Relaxed structures from a DFT study of the ligand transfer O* + Hacac → O-H* + acac*, which hands acac to a top Hf atom (originally bonded to 6 O) on bare monoclinic HfO2(-111)

They can include metastable forms and reference structures, such as a clean host or a free molecule. Learned potentials proposed many of the starting structures, and made any amorphous part.

A slab (C5H8Hf36O74), relaxed in r2SCAN+rVV10 with the first 36 atoms held:
123
Lattice="11.8704 0 0 -4.9449 11.0328 0 0 0 27.5" pbc="T T F"
O 7.925 3.174 6
O 2.319 6.852 6
O -3.286 10.529 6
O 10.59 0.415 6.448
O 4.985 4.093 6.448
O -0.62 7.771 6.448
O 4.385 0.5 6.553
O -1.22 4.177 6.553
O 5.045 7.855 6.553
O 8.164 0.628 6.949
Hf 9.442 2.306 6.904
O 2.559 4.306 6.949
Hf 3.837 5.984 6.904
O -3.046 7.983 6.949
Hf -1.768 9.662 6.904
O 1.771 1.988 7.136
O 8.036 5.665 7.136
O 2.431 9.343 7.136
Hf 3.791 2.556 7.16
Hf -1.815 6.234 7.16
Hf 4.451 9.911 7.16
Hf 6.25 0.095 7.445
Hf 0.579 0.316 7.425
Hf 0.645 3.773 7.445
Hf 6.844 3.994 7.425
Hf 6.91 7.45 7.445
Hf 1.239 7.671 7.425
O 5.826 2.099 7.943
O 0.221 5.776 7.943
O 6.486 9.454 7.943
O -0.571 2.208 8.154
O 5.695 5.886 8.154
O 0.089 9.564 8.154
O 8.513 3.061 8.492
O 2.908 6.738 8.492
O -2.697 10.416 8.492
O 3.734 2.894 9.126
O -1.87 6.562 9.132
O 4.396 10.259 9.131
O 6.636 0.179 9.498
O 1.029 3.859 9.495
O 7.3 7.531 9.497
O 0.227 0.263 9.733
O 6.492 3.942 9.733
O 0.888 7.618 9.732
Hf 5.491 2.027 10.047
Hf -0.121 5.695 10.032
Hf 6.143 9.381 10.028
O 4.219 0.426 10.211
O -1.394 4.106 10.212
O 4.874 7.788 10.182
Hf -0.283 2.241 10.27
Hf 5.979 5.916 10.273
Hf 0.374 9.592 10.268
Hf 8.531 3.52 10.512
Hf 2.936 7.224 10.492
Hf -2.669 10.889 10.495
O 9.653 1.669 10.581
O 4.038 5.36 10.583
O -1.573 9.019 10.56
Hf 2.776 3.755 10.74
Hf -2.838 7.429 10.74
Hf 8.363 0.093 10.751
O 1.765 1.835 11.044
O 2.426 9.204 11.043
O 8.029 5.503 11.056
O 7.228 1.92 11.285
O 1.617 5.6 11.274
O -3.991 9.27 11.278
O 4.494 2.895 11.624
O -1.08 6.566 11.648
O 5.17 10.233 11.64
O -0.236 2.737 12.278
O 6.014 6.431 12.275
O 0.383 10.001 12.285
O 3.209 7.277 12.611
O -2.373 10.913 12.612
O 8.825 3.548 12.656
O 2.434 3.684 12.843
O -3.174 7.352 12.83
O 8.024 0.012 12.851
Hf 1.418 1.775 13.33
Hf 7.675 5.454 13.332
Hf 1.999 5.7 13.319
Hf 2.079 9.134 13.33
Hf -3.595 9.35 13.328
Hf 7.621 2.005 13.417
O 6.452 3.803 13.54
O 0.237 0.106 13.621
Hf 4.439 3.228 13.624
Hf -1.142 6.896 13.618
Hf 5.143 10.575 13.6
O 5.638 1.453 13.676
O 0.882 7.474 13.679
O 0.095 5.153 13.844
Hf -0.529 10.826 13.843
Hf -1.169 3.462 13.864
Hf 5.076 7.149 13.867
O 6.372 8.826 13.869
O 9.593 1.552 14.162
O 3.844 5.33 14.212
O -1.744 8.947 14.244
O 3.246 1.662 14.345
O -2.337 5.359 14.327
O 3.927 9.044 14.345
O 0.36 2.601 14.782
O 6.58 6.248 14.773
O 1.013 9.996 14.778
O 7.329 2.233 15.697
H 6.113 3.156 15.722
O 5.126 3.311 15.951
H 2.756 10.469 16.25
C 7.018 1.373 16.587
H 2.738 2.346 16.58
H 8.985 0.592 16.691
C 7.964 0.279 16.905
C 4.82 2.388 16.863
C 5.755 1.453 17.231
C 3.45 2.49 17.4
H 3.288 3.496 17.793
H 2.914 10.976 17.935
H 5.502 0.724 17.987
H 3.271 1.752 18.178

A slab (C5H8Hf36O74), relaxed in r2SCAN+rVV10 with the first 36 atoms held:
123
Lattice="11.8704 0 0 -4.9449 11.0328 0 0 0 27.5" pbc="T T F"
O 7.925 3.174 6
O 2.319 6.852 6
O -3.286 10.529 6
O 10.59 0.415 6.448
O 4.985 4.093 6.448
O -0.62 7.771 6.448
O 4.385 0.5 6.553
O -1.22 4.177 6.553
O 5.045 7.855 6.553
O 8.164 0.628 6.949
Hf 9.442 2.306 6.904
O 2.559 4.306 6.949
Hf 3.837 5.984 6.904
O -3.046 7.983 6.949
Hf -1.768 9.662 6.904
O 1.771 1.988 7.136
O 8.036 5.665 7.136
O 2.431 9.343 7.136
Hf 3.791 2.556 7.16
Hf -1.815 6.234 7.16
Hf 4.451 9.911 7.16
Hf 6.25 0.095 7.445
Hf 0.579 0.316 7.425
Hf 0.645 3.773 7.445
Hf 6.844 3.994 7.425
Hf 6.91 7.45 7.445
Hf 1.239 7.671 7.425
O 5.826 2.099 7.943
O 0.221 5.776 7.943
O 6.486 9.454 7.943
O -0.571 2.208 8.154
O 5.695 5.886 8.154
O 0.089 9.564 8.154
O 8.513 3.061 8.492
O 2.908 6.738 8.492
O -2.697 10.416 8.492
O 3.74 2.906 9.128
O -1.87 6.577 9.133
O 4.397 10.244 9.132
O 6.639 0.177 9.495
O 1.029 3.861 9.498
O 7.3 7.536 9.497
O 0.225 0.261 9.734
O 6.494 3.942 9.733
O 0.887 7.62 9.733
Hf 5.485 2.024 10.027
Hf 6.148 9.371 10.031
Hf -0.125 5.711 10.055
O 4.211 0.434 10.175
O -1.39 4.105 10.2
O 4.87 7.786 10.194
Hf -0.285 2.24 10.269
Hf 5.985 5.92 10.266
Hf 0.371 9.594 10.27
Hf 8.541 3.536 10.497
Hf 2.93 7.206 10.504
Hf -2.672 10.903 10.491
O 9.64 1.664 10.57
O 4.05 5.349 10.588
O -1.565 9.037 10.589
Hf 8.373 0.075 10.737
Hf 2.76 3.764 10.741
Hf -2.821 7.427 10.761
O 1.763 1.85 11.032
O 8.033 5.513 11.052
O 2.42 9.186 11.053
O 7.217 1.913 11.275
O 1.626 5.597 11.281
O -3.988 9.272 11.278
O 4.509 2.871 11.64
O 5.177 10.233 11.65
O -1.105 6.563 11.654
O -0.268 2.689 12.28
O 6.042 6.445 12.262
O 0.415 10.127 12.268
O 8.831 3.556 12.61
O 3.232 7.243 12.638
O -2.397 10.958 12.605
O 8.033 0.002 12.83
O 2.42 3.686 12.837
O -3.165 7.369 12.87
Hf 1.406 1.798 13.347
Hf 7.611 2.001 13.323
Hf 7.683 5.461 13.341
Hf 2.062 9.137 13.327
Hf -3.611 9.387 13.317
Hf 2.015 5.679 13.367
O 0.866 7.48 13.519
Hf 4.475 3.227 13.599
O 6.491 3.794 13.604
Hf 5.115 10.586 13.616
O 0.211 0.128 13.652
O 0.061 5.142 13.75
Hf -1.16 6.907 13.692
Hf 5.096 7.167 13.835
Hf -0.543 10.85 13.844
O 5.712 1.48 13.878
Hf -1.198 3.478 13.852
O 6.355 8.847 13.86
O 9.462 1.594 14.238
O 3.954 5.252 14.156
O -1.769 9.04 14.226
O 3.27 1.69 14.33
O -2.358 5.324 14.331
O 3.914 9.046 14.34
O 0.327 2.626 14.777
O 6.585 6.274 14.772
O 0.947 9.923 14.777
H 0.685 5.973 15.726
O 1.673 5.772 15.818
O -0.516 7.005 15.898
H 4.145 6.02 16.286
C 2.164 6.709 16.647
H -1.671 9.142 16.58
C 0.016 7.87 16.658
C 3.56 6.484 17.083
C 1.375 7.74 17.063
C -0.816 8.963 17.225
H 4.018 7.407 17.432
H -0.224 9.868 17.355
H 1.8 8.493 17.71
H 3.557 5.763 17.907
H -1.173 8.641 18.21

A slab (C5H8Hf36O74), relaxed in r2SCAN+rVV10 with the first 36 atoms held:
123
Lattice="11.8704 0 0 -4.9449 11.0328 0 0 0 27.5" pbc="T T F"
O 7.925 3.174 6
O 2.319 6.852 6
O -3.286 10.529 6
O 10.59 0.415 6.448
O 4.985 4.093 6.448
O -0.62 7.771 6.448
O 4.385 0.5 6.553
O -1.22 4.177 6.553
O 5.045 7.855 6.553
O 8.164 0.628 6.949
Hf 9.442 2.306 6.904
O 2.559 4.306 6.949
Hf 3.837 5.984 6.904
O -3.046 7.983 6.949
Hf -1.768 9.662 6.904
O 1.771 1.988 7.136
O 8.036 5.665 7.136
O 2.431 9.343 7.136
Hf 3.791 2.556 7.16
Hf -1.815 6.234 7.16
Hf 4.451 9.911 7.16
Hf 6.25 0.095 7.445
Hf 0.579 0.316 7.425
Hf 0.645 3.773 7.445
Hf 6.844 3.994 7.425
Hf 6.91 7.45 7.445
Hf 1.239 7.671 7.425
O 5.826 2.099 7.943
O 0.221 5.776 7.943
O 6.486 9.454 7.943
O -0.571 2.208 8.154
O 5.695 5.886 8.154
O 0.089 9.564 8.154
O 8.513 3.061 8.492
O 2.908 6.738 8.492
O -2.697 10.416 8.492
O 3.741 2.898 9.124
O -1.868 6.565 9.129
O 4.393 10.259 9.131
O 6.641 0.179 9.499
O 1.027 3.861 9.496
O 7.298 7.534 9.496
O 0.225 0.267 9.732
O 6.492 3.939 9.736
O 0.89 7.62 9.73
Hf 5.5 2.021 10.038
Hf -0.121 5.697 10.031
Hf 6.14 9.384 10.027
O 4.219 0.427 10.19
O -1.394 4.106 10.214
O 4.872 7.787 10.175
Hf -0.287 2.245 10.284
Hf 5.981 5.917 10.271
Hf 0.375 9.593 10.268
Hf 8.532 3.518 10.52
Hf 2.937 7.222 10.495
Hf -2.669 10.895 10.488
O 9.649 1.67 10.583
O 4.044 5.352 10.59
O -1.569 9.025 10.566
Hf 2.768 3.757 10.727
Hf -2.838 7.437 10.732
Hf 8.363 0.094 10.761
O 1.768 1.838 11.033
O 8.032 5.504 11.05
O 2.426 9.196 11.052
O 7.225 1.922 11.296
O 1.618 5.602 11.274
O -3.991 9.282 11.27
O 4.488 2.864 11.619
O -1.08 6.57 11.638
O 5.166 10.232 11.639
O -0.237 2.73 12.292
O 6.023 6.456 12.266
O 0.396 10.05 12.277
O 3.226 7.258 12.618
O -2.367 10.925 12.607
O 8.841 3.555 12.676
O 2.438 3.686 12.822
O -3.174 7.37 12.812
O 8.014 0.014 12.854
Hf 1.432 1.776 13.318
Hf 7.68 5.465 13.312
Hf 2.013 5.688 13.322
Hf 2.088 9.136 13.331
Hf -3.596 9.359 13.32
Hf 7.625 2.017 13.435
O 6.443 3.818 13.478
O 0.243 0.109 13.618
Hf 4.466 3.224 13.579
Hf -1.138 6.918 13.602
O 0.889 7.474 13.64
Hf 5.142 10.577 13.601
O 5.671 1.468 13.774
Hf -0.534 10.836 13.839
Hf -1.152 3.487 13.908
O 0.106 5.162 13.863
Hf 5.089 7.152 13.868
O 6.38 8.826 13.876
O 9.6 1.521 14.143
O 3.867 5.289 14.224
O -1.739 8.96 14.23
O 3.271 1.678 14.333
O -2.337 5.404 14.289
O 3.93 9.039 14.338
O 0.398 2.6 14.78
O 6.592 6.247 14.765
O 0.989 9.963 14.773
O 7.604 2.532 15.716
H 8.869 3.394 15.912
O 9.844 3.495 16.2
H 6.566 0.028 16.258
C 7.767 1.72 16.698
H 0.205 2.33 16.867
C 6.665 0.801 17.044
H 5.719 1.348 17.037
C 10.026 2.535 17.106
C 8.986 1.692 17.416
C -0.499 2.498 17.696
H 6.821 0.318 18.006
H -0.252 3.474 18.119
H 9.114 0.972 18.21
H -0.414 1.724 18.454
